Relaxed structures from a DFT study of one Ir atom on free-standing monolayer h-BN with a single B vacancy, at 4% biaxial tension

They can include metastable forms and reference structures, such as a clean host or a free molecule. Learned potentials proposed many of the starting structures, and made any amorphous part.

A slab (B35IrN36, net moment 2 μB), relaxed in r2SCAN+rVV10:
72
Lattice="15.5963 0 0 -7.7981 13.5068 0 0 0 14" pbc="T T F"
B 5.232 -0.001 6.505
B 7.797 0.002 6.499
B 10.361 -0.001 6.505
N 5.209 1.503 6.519
N 7.797 1.503 6.506
N 10.385 1.503 6.519
B 3.908 2.257 6.542
B 6.502 2.255 6.512
B 9.092 2.255 6.512
B 11.685 2.257 6.542
N -1.321 3.814 6.512
N 1.318 3.814 6.512
N 3.905 3.761 6.519
N 6.5 3.754 6.513
N 9.093 3.754 6.513
N 11.688 3.761 6.519
B -2.618 4.533 6.505
B -0.001 4.542 6.507
B 2.615 4.533 6.505
B 5.203 4.505 6.511
B 7.797 4.502 6.512
B 10.391 4.505 6.512
N -2.606 6.02 6.496
N -0.001 6.027 6.495
N 2.603 6.02 6.496
N 5.199 6.002 6.506
N 7.797 6 6.513
N 10.395 6.002 6.506
B 6.498 6.748 6.512
B 9.096 6.748 6.512
B -1.303 6.765 6.494
B 1.3 6.765 6.494
B 3.899 6.753 6.499
B 11.694 6.753 6.499
N -3.889 8.241 6.496
N 3.886 8.241 6.497
N 6.493 8.243 6.519
N 9.1 8.243 6.519
N -1.297 8.256 6.492
N 1.295 8.256 6.492
B -5.182 8.975 6.505
B -2.592 8.997 6.494
B -0.001 9.005 6.492
B 2.589 8.997 6.494
B 5.179 8.975 6.505
B 7.797 8.992 6.542
N -5.156 10.457 6.512
N -2.58 10.494 6.495
N -0.001 10.501 6.492
N 2.578 10.494 6.495
N 5.153 10.457 6.512
B -3.866 11.236 6.507
B 3.864 11.236 6.508
B -1.29 11.252 6.494
B 1.288 11.252 6.494
N -3.837 12.742 6.512
N 3.834 12.742 6.512
N -1.284 12.753 6.496
N 1.281 12.753 6.497
N 2.611 1.509 6.592
N 12.982 1.509 6.592
B -1.33 2.337 6.6
B 1.327 2.337 6.6
N 7.797 10.49 6.593
B -6.44 11.188 6.601
B 6.438 11.188 6.601
B -5.112 13.489 6.6
B 5.109 13.489 6.601
N -0.001 1.742 6.735
N -6.291 12.636 6.737
N 6.289 12.636 6.737
Ir -0.001 0.001 7.508
